Relaxed structures from a DFT study of these cases:
- the reaction C2H5S* + H2 → EtSH + H* at a full inhibitor layer of ethanethiol (bound by EtSH + OH* → C2H5S* + H2O; 4.5 per nm²) on amorphous Al2O3 with 7.2 OH per nm²
- H2 adsorbed on a full inhibitor layer of ethanethiol (bound by EtSH + OH* → C2H5S* + H2O; 4.5 per nm²) on amorphous Al2O3 with 7.2 OH per nm²

They can include metastable forms and reference structures, such as a clean host or a free molecule. Learned potentials proposed many of the starting structures, and made any amorphous part.

A slab (Al36C10H34O56S5), relaxed in r2SCAN+rVV10 with the first 52 atoms held:
141
Lattice="10.3634 0 0 -0.0736 10.699 0 0 0 30" pbc="T T F"
H 0.559 4.656 6
H 9.607 0.713 6.199
H 5.632 10.403 6.731
O 0.467 5.129 6.829
O 9.748 10.666 6.761
H 9.216 6.821 7.071
O 5.081 10.394 7.52
H 5.85 3.325 7.611
H 1.074 0.032 7.696
O 8.667 6.339 7.703
O 9.895 2.857 7.856
O 7.309 9.059 7.923
O 7.394 1.112 8.008
O 5.21 2.731 8.013
O 2.407 3.369 8.13
Al 9.449 4.684 8.081
Al 1.776 5.05 8.104
O 2.843 6.349 8.106
Al 8.641 10.293 8.097
O 1.708 0.529 8.281
Al 1.059 2.227 8.485
Al 5.694 1.061 8.626
O 7.882 4.029 8.639
O 9.609 8.793 8.656
Al 8.473 2.212 8.85
Al 5.698 9.097 8.78
Al 8.071 7.672 8.858
O 3.776 9.044 9.201
Al 3.864 3.176 9.336
O 0.419 4.942 9.326
O 9.387 0.712 9.424
Al 3.141 7.388 9.432
O 4.031 1.361 9.509
O 6.329 7.542 9.528
Al 2.936 10.63 9.5
O 5.972 10.427 9.972
Al 6.879 4.149 10.114
O 0.801 2.328 10.245
O 5.134 4.168 10.174
Al 10.305 8.272 10.16
O 1.593 7.613 10.329
O 9.011 7.104 10.36
O 7.605 2.534 10.503
O 2.728 4.054 10.619
Al 0.226 0.58 10.739
O 4.096 6.629 10.674
Al 0.954 4.024 10.781
O 1.936 10.629 10.955
O 7.274 5.504 11.122
Al 5.875 6.843 11.183
O 9.971 9.604 11.252
Al 4.009 4.947 11.604
Al 5.883 10.135 11.649
Al 8.896 5.913 11.685
O 10.032 4.497 11.916
Al 8.06 1.865 12.081
Al 1.969 7.244 12.066
O 6.41 8.496 12.171
O 9.751 1.282 12.257
O 6.843 0.674 12.533
O 2.457 5.638 12.565
O 5.238 5.972 12.634
O 4.434 10.546 12.639
O 4.545 3.577 12.734
O 0.301 7.425 12.693
Al 2.58 10.396 12.681
Al 10.069 9.078 12.901
O 2.797 8.521 13.002
O 7.729 3.2 13.179
O 2.353 1.388 13.372
O 8.577 5.905 13.422
O 0.907 10.15 13.538
Al 6.069 3.502 13.736
Al 0.44 1.148 13.754
Al 3.54 2.606 13.824
Al 9.459 4.305 13.78
Al 7.016 8.562 13.916
Al 5.605 0.445 14
O 8.787 8.544 13.972
O 0.259 2.879 14.309
Al 2.16 5.325 14.297
Al 5.153 6.235 14.344
O 5.178 2.059 14.505
O 0.438 5.475 14.549
Al 9.679 6.901 14.465
H 1.193 3.239 14.592
O 2.598 3.723 14.746
O 6.834 10.181 14.745
Al 2.908 8.222 14.77
O 6.072 4.82 14.94
O 3.423 6.509 14.895
O 5.975 7.618 14.868
O 9.601 0.811 15.111
O 8.686 3.961 15.426
S 4.041 9.949 15.699
Al 8.14 10.676 15.834
H 2.485 1.051 15.859
O 8.537 6.568 15.932
S 0.898 8.217 15.876
Al 9.413 2.448 15.965
Al 7.506 5.092 16.027
O 7.838 1.596 16.545
H 8.369 7.359 16.506
C 2.973 0.394 16.578
H 1.621 6.136 16.924
H 4.552 4.246 17.046
H 2.126 10.482 17.04
H 4.588 1.728 17.124
H 7.211 2.043 17.129
C 1.191 7.069 17.289
H 6.025 9.086 17.416
S 8.44 9.219 17.495
C 3.759 1.196 17.598
S 0.433 2.855 17.648
H 4.804 5.908 17.588
H 0.197 6.84 17.673
C 4.943 4.858 17.86
H 3.097 1.941 18.042
S 6.752 4.53 18.045
H 3.055 7.962 17.959
H 0.122 0.492 18.132
C 6.741 9.306 18.209
C 2.062 7.717 18.347
H 4.161 0.552 18.382
H 6.573 10.33 18.554
C 0.237 1.389 18.742
H 1.602 8.633 18.722
H 3.146 4.653 19.029
H 6.776 7.295 19.014
H 8.497 1.601 19.192
C 4.226 4.55 19.161
H 2.189 7.031 19.187
H 1.184 1.298 19.28
C 6.604 8.319 19.353
H 4.43 3.526 19.481
C 9.448 1.518 19.719
H 5.596 8.376 19.774
H 4.552 5.22 19.959
H 7.318 8.536 20.15
H 9.559 2.406 20.342
H 9.402 0.637 20.367

A slab (Al36C10H36O56S5), relaxed in r2SCAN+rVV10 with the first 52 atoms held:
143
Lattice="10.3634 0 0 -0.0736 10.699 0 0 0 30" pbc="T T F"
H 0.559 4.656 6
H 9.607 0.713 6.199
H 5.632 10.403 6.731
O 0.467 5.129 6.829
O 9.748 10.666 6.761
H 9.216 6.821 7.071
O 5.081 10.394 7.52
H 5.85 3.325 7.611
H 1.074 0.032 7.696
O 8.667 6.339 7.703
O 9.895 2.857 7.856
O 7.309 9.059 7.923
O 7.394 1.112 8.008
O 5.21 2.731 8.013
O 2.407 3.369 8.13
Al 9.449 4.684 8.081
Al 1.776 5.05 8.104
O 2.843 6.349 8.106
Al 8.641 10.293 8.097
O 1.708 0.529 8.281
Al 1.059 2.227 8.485
Al 5.694 1.061 8.626
O 7.882 4.029 8.639
O 9.609 8.793 8.656
Al 8.473 2.212 8.85
Al 5.698 9.097 8.78
Al 8.071 7.672 8.858
O 3.776 9.044 9.201
Al 3.864 3.176 9.336
O 0.419 4.942 9.326
O 9.387 0.712 9.424
Al 3.141 7.388 9.432
O 4.031 1.361 9.509
O 6.329 7.542 9.528
Al 2.936 10.63 9.5
O 5.972 10.427 9.972
Al 6.879 4.149 10.114
O 0.801 2.328 10.245
O 5.134 4.168 10.174
Al 10.305 8.272 10.16
O 1.593 7.613 10.329
O 9.011 7.104 10.36
O 7.605 2.534 10.503
O 2.728 4.054 10.619
Al 0.226 0.58 10.739
O 4.096 6.629 10.674
Al 0.954 4.024 10.781
O 1.936 10.629 10.955
O 7.274 5.504 11.122
Al 5.875 6.843 11.183
O 9.971 9.604 11.252
Al 4.009 4.947 11.604
Al 5.882 10.136 11.649
Al 8.896 5.91 11.684
O 10.033 4.497 11.916
Al 8.06 1.866 12.081
Al 1.972 7.245 12.066
O 6.408 8.497 12.17
O 9.751 1.282 12.258
O 6.843 0.675 12.534
O 2.457 5.639 12.565
O 5.239 5.972 12.634
O 4.434 10.549 12.639
O 4.548 3.578 12.735
O 0.305 7.427 12.696
Al 2.581 10.399 12.68
Al 10.071 9.08 12.901
O 2.799 8.524 13
O 7.731 3.2 13.182
O 2.352 1.391 13.37
O 8.579 5.906 13.421
O 0.908 10.152 13.539
Al 6.07 3.501 13.738
Al 0.439 1.149 13.756
Al 3.54 2.608 13.823
Al 9.457 4.306 13.785
Al 7.018 8.561 13.913
Al 5.606 0.445 14.001
O 8.788 8.546 13.968
O 0.255 2.879 14.313
Al 2.161 5.325 14.297
Al 5.153 6.234 14.343
O 5.178 2.059 14.505
O 0.439 5.474 14.549
Al 9.685 6.903 14.46
H 1.188 3.24 14.597
O 2.599 3.724 14.746
O 6.834 10.179 14.743
Al 2.912 8.227 14.767
O 6.075 4.82 14.94
O 3.424 6.512 14.892
O 5.98 7.615 14.868
O 9.599 0.81 15.115
O 8.682 3.963 15.435
S 4.043 9.952 15.702
H 2.499 1.066 15.832
Al 8.139 10.668 15.835
O 8.549 6.573 15.928
S 0.902 8.224 15.872
Al 9.407 2.447 15.968
Al 7.506 5.105 16.028
O 7.834 1.59 16.547
H 8.401 7.362 16.508
C 2.969 0.406 16.561
H 1.679 6.171 16.935
H 4.553 4.272 17.028
H 2.108 10.5 17.009
H 4.602 1.702 17.141
H 7.213 2.014 17.152
C 1.203 7.085 17.29
H 6.083 8.624 17.311
H 4.772 5.953 17.521
S 8.416 9.209 17.498
C 3.743 1.201 17.594
S 0.432 2.843 17.649
H 0.211 6.817 17.652
C 4.92 4.915 17.829
H 3.09 1.972 18.007
H 3.018 8.046 17.999
H 0.151 0.467 18.085
S 6.731 4.617 18.058
C 6.661 9.152 18.071
H 6.282 10.176 18.129
H 4.101 0.558 18.399
C 2.026 7.767 18.366
C 0.277 1.351 18.713
H 1.525 8.668 18.726
H 3.101 4.734 18.966
C 4.178 4.637 19.124
H 1.238 1.254 19.223
H 8.549 1.525 19.213
H 2.158 7.089 19.212
H 6.938 7.44 19.362
C 6.57 8.467 19.42
H 4.374 3.622 19.474
C 9.511 1.451 19.718
H 5.527 8.434 19.748
H 6.163 1.858 19.858
H 4.484 5.328 19.911
H 6.059 1.174 20.133
H 7.15 9.001 20.175
H 9.625 2.333 20.35
H 9.49 0.561 20.354

A slab (Al36C10H36O56S5), relaxed in r2SCAN+rVV10 with the first 52 atoms held:
143
Lattice="10.3634 0 0 -0.0736 10.699 0 0 0 30" pbc="T T F"
H 0.559 4.656 6
H 9.607 0.713 6.199
H 5.632 10.403 6.731
O 0.467 5.129 6.829
O 9.748 10.666 6.761
H 9.216 6.821 7.071
O 5.081 10.394 7.52
H 5.85 3.325 7.611
H 1.074 0.032 7.696
O 8.667 6.339 7.703
O 9.895 2.857 7.856
O 7.309 9.059 7.923
O 7.394 1.112 8.008
O 5.21 2.731 8.013
O 2.407 3.369 8.13
Al 9.449 4.684 8.081
Al 1.776 5.05 8.104
O 2.843 6.349 8.106
Al 8.641 10.293 8.097
O 1.708 0.529 8.281
Al 1.059 2.227 8.485
Al 5.694 1.061 8.626
O 7.882 4.029 8.639
O 9.609 8.793 8.656
Al 8.473 2.212 8.85
Al 5.698 9.097 8.78
Al 8.071 7.672 8.858
O 3.776 9.044 9.201
Al 3.864 3.176 9.336
O 0.419 4.942 9.326
O 9.387 0.712 9.424
Al 3.141 7.388 9.432
O 4.031 1.361 9.509
O 6.329 7.542 9.528
Al 2.936 10.63 9.5
O 5.972 10.427 9.972
Al 6.879 4.149 10.114
O 0.801 2.328 10.245
O 5.134 4.168 10.174
Al 10.305 8.272 10.16
O 1.593 7.613 10.329
O 9.011 7.104 10.36
O 7.605 2.534 10.503
O 2.728 4.054 10.619
Al 0.226 0.58 10.739
O 4.096 6.629 10.674
Al 0.954 4.024 10.781
O 1.936 10.629 10.955
O 7.274 5.504 11.122
Al 5.875 6.843 11.183
O 9.971 9.604 11.252
Al 4.009 4.947 11.604
Al 5.88 10.137 11.65
Al 8.895 5.911 11.682
O 10.032 4.496 11.916
Al 8.058 1.866 12.081
Al 1.97 7.246 12.067
O 6.403 8.498 12.17
O 9.752 1.289 12.252
O 6.844 0.671 12.538
O 2.456 5.639 12.564
O 5.242 5.968 12.638
O 4.434 10.552 12.643
O 4.544 3.579 12.74
O 0.301 7.428 12.694
Al 2.58 10.4 12.682
Al 10.067 9.082 12.9
O 2.798 8.524 12.998
O 7.718 3.204 13.172
O 2.351 1.392 13.372
O 8.577 5.905 13.418
O 0.907 10.154 13.534
Al 0.439 1.151 13.749
Al 6.067 3.505 13.745
Al 3.539 2.607 13.827
Al 9.46 4.309 13.778
Al 7.012 8.567 13.914
Al 5.606 0.449 14.003
O 8.78 8.548 13.961
O 0.263 2.881 14.318
Al 2.16 5.327 14.298
Al 5.153 6.233 14.349
O 5.175 2.061 14.513
O 0.438 5.476 14.546
Al 9.683 6.905 14.451
H 1.201 3.242 14.591
O 2.598 3.726 14.75
Al 2.905 8.226 14.766
O 6.827 10.183 14.756
O 3.421 6.514 14.891
O 5.982 7.613 14.868
O 6.063 4.815 14.968
O 9.576 0.818 15.078
O 8.675 3.954 15.41
S 4.027 9.949 15.701
S 0.881 8.239 15.846
Al 8.147 10.671 15.835
O 8.552 6.572 15.924
H 2.713 1.225 15.976
Al 9.426 2.451 15.954
Al 7.517 5.1 16.029
H 8.403 7.362 16.502
C 2.955 0.37 16.607
O 7.874 1.591 16.58
H 1.954 10.526 16.79
H 4.92 3.764 17.048
H 1.692 6.249 16.984
H 7.328 1.963 17.281
C 1.136 7.133 17.295
H 6.123 8.511 17.306
H 4.397 6.19 17.438
S 8.425 9.213 17.499
S 0.534 2.808 17.576
H 0.138 6.807 17.584
H 4.583 1.295 17.68
C 3.62 0.827 17.89
C 5.132 4.236 18.009
C 6.66 9.116 18.038
H 6.229 10.119 18.012
S 6.928 4.624 18.122
H 2.828 8.207 18.126
H 3.197 5.138 18.213
C 4.247 5.446 18.223
H 2.984 1.569 18.376
C 1.828 7.878 18.419
H 9.503 1.118 18.642
H 3.713 10.688 18.571
H 1.246 8.752 18.717
H 4.95 3.495 18.789
C 10.332 1.746 18.969
H 0.795 1.075 19.214
H 4.462 5.922 19.181
H 1.93 7.221 19.286
H 6.973 7.51 19.448
C 6.569 8.523 19.431
H 6.924 1.92 19.506
H 6.773 1.19 19.552
H 5.521 8.472 19.742
H 9.114 3.249 19.93
C 9.943 2.583 20.174
H 7.115 9.128 20.156
H 0.418 3.198 20.506
H 9.641 1.937 21.004

A slab (Al36C10H34O56S5), relaxed in r2SCAN+rVV10 with the first 52 atoms held:
141
Lattice="10.3634 0 0 -0.0736 10.699 0 0 0 30" pbc="T T F"
H 0.559 4.656 6
H 9.607 0.713 6.199
H 5.632 10.403 6.731
O 0.467 5.129 6.829
O 9.748 10.666 6.761
H 9.216 6.821 7.071
O 5.081 10.394 7.52
H 5.85 3.325 7.611
H 1.074 0.032 7.696
O 8.667 6.339 7.703
O 9.895 2.857 7.856
O 7.309 9.059 7.923
O 7.394 1.112 8.008
O 5.21 2.731 8.013
O 2.407 3.369 8.13
Al 9.449 4.684 8.081
Al 1.776 5.05 8.104
O 2.843 6.349 8.106
Al 8.641 10.293 8.097
O 1.708 0.529 8.281
Al 1.059 2.227 8.485
Al 5.694 1.061 8.626
O 7.882 4.029 8.639
O 9.609 8.793 8.656
Al 8.473 2.212 8.85
Al 5.698 9.097 8.78
Al 8.071 7.672 8.858
O 3.776 9.044 9.201
Al 3.864 3.176 9.336
O 0.419 4.942 9.326
O 9.387 0.712 9.424
Al 3.141 7.388 9.432
O 4.031 1.361 9.509
O 6.329 7.542 9.528
Al 2.936 10.63 9.5
O 5.972 10.427 9.972
Al 6.879 4.149 10.114
O 0.801 2.328 10.245
O 5.134 4.168 10.174
Al 10.305 8.272 10.16
O 1.593 7.613 10.329
O 9.011 7.104 10.36
O 7.605 2.534 10.503
O 2.728 4.054 10.619
Al 0.226 0.58 10.739
O 4.096 6.629 10.674
Al 0.954 4.024 10.781
O 1.936 10.629 10.955
O 7.274 5.504 11.122
Al 5.875 6.843 11.183
O 9.971 9.604 11.252
Al 4.009 4.947 11.604
Al 5.883 10.135 11.65
Al 8.896 5.914 11.688
O 10.033 4.496 11.919
Al 8.061 1.865 12.08
Al 1.967 7.241 12.065
O 6.409 8.498 12.175
O 9.755 1.288 12.251
O 6.846 0.671 12.536
O 2.456 5.636 12.567
O 5.237 5.97 12.632
O 4.436 10.549 12.639
O 4.544 3.574 12.733
O 0.297 7.422 12.689
Al 2.582 10.394 12.683
Al 10.067 9.076 12.901
O 2.796 8.517 12.999
O 7.727 3.201 13.176
O 2.351 1.387 13.372
O 8.574 5.903 13.426
O 0.907 10.147 13.536
Al 0.44 1.146 13.747
Al 6.068 3.5 13.732
Al 3.541 2.602 13.822
Al 9.459 4.307 13.783
Al 7.016 8.569 13.923
Al 5.608 0.446 14.002
O 8.785 8.541 13.971
O 0.265 2.876 14.328
Al 2.159 5.323 14.301
Al 5.15 6.237 14.339
O 5.178 2.06 14.509
O 0.435 5.473 14.543
Al 9.676 6.901 14.467
H 1.206 3.244 14.594
O 2.596 3.718 14.747
Al 2.899 8.219 14.767
O 6.835 10.187 14.759
O 6.065 4.819 14.933
O 3.421 6.508 14.896
O 5.983 7.611 14.87
O 9.582 0.818 15.076
O 8.674 3.957 15.426
S 4.027 9.952 15.677
Al 8.149 10.689 15.844
Al 9.436 2.452 15.949
O 8.541 6.567 15.943
S 0.891 8.212 15.873
H 2.672 1.191 15.974
Al 7.497 5.099 16.011
H 8.368 7.36 16.512
C 2.983 0.369 16.62
O 7.873 1.611 16.576
H 1.399 6.065 16.918
H 2.014 10.503 16.88
H 4.585 3.964 17.016
H 7.217 2.069 17.117
C 1.17 7.066 17.287
H 4.667 5.681 17.405
H 6.04 9.222 17.436
H 4.614 1.444 17.548
S 8.464 9.242 17.505
S 0.559 2.732 17.576
C 3.716 0.891 17.839
C 4.894 4.68 17.778
H 0.198 7.014 17.779
H 3.211 7.657 17.75
S 6.719 4.545 18.029
C 2.232 7.594 18.232
C 6.771 9.371 18.232
H 3.056 1.569 18.381
H 4.014 0.074 18.499
H 1.968 8.586 18.602
H 6.655 10.384 18.626
H 8.86 2.586 18.867
H 3.089 4.426 18.91
H 6.704 7.323 18.937
H 9.58 4.989 19.018
C 9.892 2.85 19.098
C 4.168 4.427 19.085
H 2.324 6.922 19.088
C 6.588 8.337 19.327
H 4.442 3.457 19.503
C 9.966 4.238 19.71
H 10.27 2.097 19.791
H 4.41 5.192 19.825
H 5.587 8.424 19.758
H 0.634 4.499 19.957
H 7.316 8.476 20.128
H 9.369 4.285 20.625

A slab (Al36C8H30O56S4), relaxed in r2SCAN+rVV10 with the first 52 atoms held:
134
Lattice="10.3634 0 0 -0.0736 10.699 0 0 0 30" pbc="T T F"
H 0.559 4.656 6
H 9.607 0.713 6.199
H 5.632 10.403 6.731
O 0.467 5.129 6.829
O 9.748 10.666 6.761
H 9.216 6.821 7.071
O 5.081 10.394 7.52
H 5.85 3.325 7.611
H 1.074 0.032 7.696
O 8.667 6.339 7.703
O 9.895 2.857 7.856
O 7.309 9.059 7.923
O 7.394 1.112 8.008
O 5.21 2.731 8.013
O 2.407 3.369 8.13
Al 9.449 4.684 8.081
Al 1.776 5.05 8.104
O 2.843 6.349 8.106
Al 8.641 10.293 8.097
O 1.708 0.529 8.281
Al 1.059 2.227 8.485
Al 5.694 1.061 8.626
O 7.882 4.029 8.639
O 9.609 8.793 8.656
Al 8.473 2.212 8.85
Al 5.698 9.097 8.78
Al 8.071 7.672 8.858
O 3.776 9.044 9.201
Al 3.864 3.176 9.336
O 0.419 4.942 9.326
O 9.387 0.712 9.424
Al 3.141 7.388 9.432
O 4.031 1.361 9.509
O 6.329 7.542 9.528
Al 2.936 10.63 9.5
O 5.972 10.427 9.972
Al 6.879 4.149 10.114
O 0.801 2.328 10.245
O 5.134 4.168 10.174
Al 10.305 8.272 10.16
O 1.593 7.613 10.329
O 9.011 7.104 10.36
O 7.605 2.534 10.503
O 2.728 4.054 10.619
Al 0.226 0.58 10.739
O 4.096 6.629 10.674
Al 0.954 4.024 10.781
O 1.936 10.629 10.955
O 7.274 5.504 11.122
Al 5.875 6.843 11.183
O 9.971 9.604 11.252
Al 4.009 4.947 11.604
Al 5.879 10.141 11.649
Al 8.895 5.909 11.686
O 10.033 4.499 11.917
Al 8.062 1.868 12.081
Al 1.976 7.246 12.069
O 6.406 8.496 12.16
O 9.753 1.284 12.251
O 6.831 0.689 12.523
O 2.458 5.639 12.568
O 5.24 5.971 12.632
O 4.43 10.545 12.642
O 4.548 3.577 12.738
O 0.309 7.43 12.702
Al 2.579 10.4 12.679
Al 10.075 9.084 12.902
O 2.801 8.526 13.005
O 7.741 3.2 13.19
O 2.354 1.39 13.376
O 8.584 5.908 13.428
O 0.91 10.156 13.539
Al 0.437 1.154 13.75
Al 6.072 3.488 13.738
Al 3.54 2.608 13.831
Al 9.456 4.303 13.79
Al 7.02 8.552 13.892
Al 5.6 0.437 14.002
O 8.794 8.544 13.971
O 0.256 2.884 14.306
Al 2.169 5.327 14.303
Al 5.166 6.223 14.343
O 5.176 2.051 14.506
Al 9.699 6.912 14.454
H 1.184 3.243 14.598
O 0.442 5.476 14.554
O 6.832 10.164 14.704
O 2.602 3.726 14.755
Al 2.923 8.224 14.772
O 6.079 4.804 14.94
O 3.44 6.51 14.89
O 6.035 7.576 14.869
O 9.578 0.814 15.077
O 8.689 3.963 15.455
S 4.093 9.907 15.744
Al 8.151 10.609 15.805
H 2.469 0.955 15.878
S 0.923 8.209 15.889
Al 9.381 2.42 15.969
Al 7.501 5.1 16.036
O 8.561 6.587 15.955
H 8.265 7.381 16.422
C 3.008 0.349 16.607
O 7.843 1.521 16.564
H 8.41 9.441 16.847
H 0.97 6.016 16.91
H 4.561 1.793 17.038
H 4.561 4.278 17.036
H 2.202 10.429 17.122
H 7.217 1.904 17.189
C 1.261 7.008 17.258
H 2.338 7.011 17.433
H 4.773 5.963 17.523
C 3.795 1.223 17.567
S 0.406 2.715 17.67
C 4.924 4.926 17.835
H 10.311 0.337 17.927
H 3.113 1.936 18.032
S 6.736 4.642 18.067
H 4.277 0.623 18.34
H 9.788 7.378 18.342
C 0.501 7.394 18.511
C 0.171 1.155 18.618
H 0.78 8.391 18.856
H 3.106 4.755 18.976
H 1.143 0.932 19.067
C 4.184 4.649 19.13
H 8.495 1.484 19.259
H 0.724 6.675 19.303
H 4.374 3.632 19.476
C 9.471 1.267 19.693
H 4.496 5.336 19.918
H 9.397 0.331 20.254
H 9.707 2.072 20.389

A slab (Al36C10H34O56S5), relaxed in r2SCAN+rVV10 with the first 52 atoms held:
141
Lattice="10.3634 0 0 -0.0736 10.699 0 0 0 30" pbc="T T F"
H 0.559 4.656 6
H 9.607 0.713 6.199
H 5.632 10.403 6.731
O 0.467 5.129 6.829
O 9.748 10.666 6.761
H 9.216 6.821 7.071
O 5.081 10.394 7.52
H 5.85 3.325 7.611
H 1.074 0.032 7.696
O 8.667 6.339 7.703
O 9.895 2.857 7.856
O 7.309 9.059 7.923
O 7.394 1.112 8.008
O 5.21 2.731 8.013
O 2.407 3.369 8.13
Al 9.449 4.684 8.081
Al 1.776 5.05 8.104
O 2.843 6.349 8.106
Al 8.641 10.293 8.097
O 1.708 0.529 8.281
Al 1.059 2.227 8.485
Al 5.694 1.061 8.626
O 7.882 4.029 8.639
O 9.609 8.793 8.656
Al 8.473 2.212 8.85
Al 5.698 9.097 8.78
Al 8.071 7.672 8.858
O 3.776 9.044 9.201
Al 3.864 3.176 9.336
O 0.419 4.942 9.326
O 9.387 0.712 9.424
Al 3.141 7.388 9.432
O 4.031 1.361 9.509
O 6.329 7.542 9.528
Al 2.936 10.63 9.5
O 5.972 10.427 9.972
Al 6.879 4.149 10.114
O 0.801 2.328 10.245
O 5.134 4.168 10.174
Al 10.305 8.272 10.16
O 1.593 7.613 10.329
O 9.011 7.104 10.36
O 7.605 2.534 10.503
O 2.728 4.054 10.619
Al 0.226 0.58 10.739
O 4.096 6.629 10.674
Al 0.954 4.024 10.781
O 1.936 10.629 10.955
O 7.274 5.504 11.122
Al 5.875 6.843 11.183
O 9.971 9.604 11.252
Al 4.009 4.947 11.604
Al 5.882 10.134 11.649
Al 8.896 5.913 11.685
O 10.032 4.498 11.916
Al 8.06 1.866 12.08
Al 1.969 7.244 12.066
O 6.411 8.497 12.171
O 9.752 1.282 12.257
O 6.843 0.673 12.533
O 2.455 5.638 12.564
O 5.238 5.971 12.634
O 4.435 10.547 12.64
O 4.545 3.576 12.733
O 0.3 7.424 12.692
Al 2.581 10.396 12.682
Al 10.069 9.077 12.901
O 2.797 8.521 13.001
O 7.727 3.2 13.177
O 2.353 1.388 13.373
O 8.577 5.904 13.422
O 0.907 10.149 13.538
Al 6.068 3.503 13.734
Al 0.441 1.148 13.753
Al 3.54 2.607 13.825
Al 9.458 4.305 13.779
Al 7.016 8.565 13.918
Al 5.608 0.447 13.999
O 8.787 8.544 13.973
O 0.259 2.88 14.309
Al 2.16 5.325 14.296
Al 5.152 6.236 14.343
O 5.178 2.06 14.506
O 0.437 5.473 14.549
Al 9.676 6.9 14.467
H 1.192 3.24 14.591
O 2.6 3.725 14.746
O 6.836 10.185 14.748
Al 2.906 8.222 14.768
O 6.071 4.819 14.938
O 3.422 6.51 14.894
O 5.975 7.618 14.868
O 9.603 0.813 15.11
O 8.684 3.958 15.426
S 4.037 9.948 15.695
Al 8.144 10.678 15.836
H 2.523 1.084 15.878
O 8.535 6.565 15.933
S 0.897 8.213 15.876
Al 9.42 2.449 15.966
Al 7.503 5.09 16.025
H 8.36 7.355 16.504
C 2.977 0.39 16.586
O 7.854 1.594 16.562
H 1.62 6.128 16.917
H 4.555 4.181 17.033
H 2.101 10.484 17.008
H 7.224 2.046 17.139
H 4.61 1.665 17.206
C 1.189 7.06 17.284
H 4.767 5.858 17.539
H 6.027 9.208 17.463
S 8.448 9.218 17.492
C 3.76 1.137 17.647
S 0.461 2.851 17.634
H 0.194 6.829 17.665
C 4.925 4.818 17.837
S 6.741 4.532 18.043
H 3.054 7.943 17.965
H 3.109 1.882 18.106
H 0.062 0.512 18.161
C 6.77 9.368 18.244
C 2.058 7.702 18.348
H 4.135 0.456 18.414
H 6.664 10.387 18.624
H 1.601 8.621 18.722
C 0.225 1.413 18.755
H 3.121 4.598 18.99
H 6.713 7.333 18.986
C 4.202 4.525 19.138
H 8.503 1.727 19.233
H 2.177 7.014 19.187
H 1.175 1.289 19.28
C 6.607 8.354 19.361
H 4.426 3.515 19.486
C 9.457 1.602 19.748
H 5.616 8.453 19.811
H 4.501 5.222 19.922
H 7.352 8.503 20.143
H 9.381 0.729 20.403
H 9.619 2.488 20.362
